Computed properties of KLiAg3NBr2 (R3m)

KLiAg3NBr2 was modelled from NaLi4NBr2 (R-3m; itself a constructed crystal) by replacing Na by K, then replacing 75% of the Li by Ag in an ordered pattern.

Method
We optimised the atoms and lattice with plane-wave r2SCAN in our DFT code, keeping the symmetry. For comparison we relaxed it with PBEsol (our DFT code) and the machine-learned potential PET-OMat-S.

Computing times, on virtual CPUs of a shared Intel Xeon server
Method | k-points | One run
r2SCAN (our DFT code) | 11×11×11 | 5.4 min on 2 CPUs
r2SCAN (VASP) | 11×11×11 | not given
PBEsol (our DFT code) | 11×11×11 | 3.6 min on 2 CPUs
r2SCAN+SOC (our DFT code) | 11×11×11 | 4.6 min on 4 CPUs
HSE06 (our DFT code) | 10×10×10 | 3.9 min on 16 CPUs
PET-OMat-S | n/a | 1.2 s on 1 CPU
One run is the wall time to compute the 8-atom cell from scratch, at fixed geometry with those k-points, plus any analysis of its bands, orbitals and charges, which differs between methods.

A machine-learned potential finds that this structure, once disturbed, distorts and gains at least 119 meV per atom. The formation energy's elemental references include the Br2 molecule.

Structure
The crystal is trigonal (R3m). Its primitive cell in POSCAR format:
KLiAg3NBr2
1.0
2.0496 3.5501 0
-2.0496 3.5501 0
0 -2.3667 12.0531
Ag Li N K Br
3 1 1 1 2
Direct
0.1746 0.1746 0.5237
0.4401 0.4401 0.3203
0.5596 0.5596 0.6788
0.8228 0.8228 0.4684
0.4995 0.4995 0.4985
0.0005 0.0005 0.0016
0.2752 0.2752 0.8256
0.7277 0.7277 0.1831

K has 6 Br at 3.18 to 3.22 Å.

Properties
Formation energy (eV/atom): r2SCAN gives −0.370, PBEsol gives −0.273, PET-OMat-S gives −0.311
Volume per atom (Å³): r2SCAN gives 21.93, PBEsol gives 21.07, PET-OMat-S gives 22.61

It has no band gap in r2SCAN. It has none in HSE06 either.

Stability
At 0 K, PET-OMat-S finds it unstable, with imaginary vibration at the zone centre (down to 123i cm⁻¹).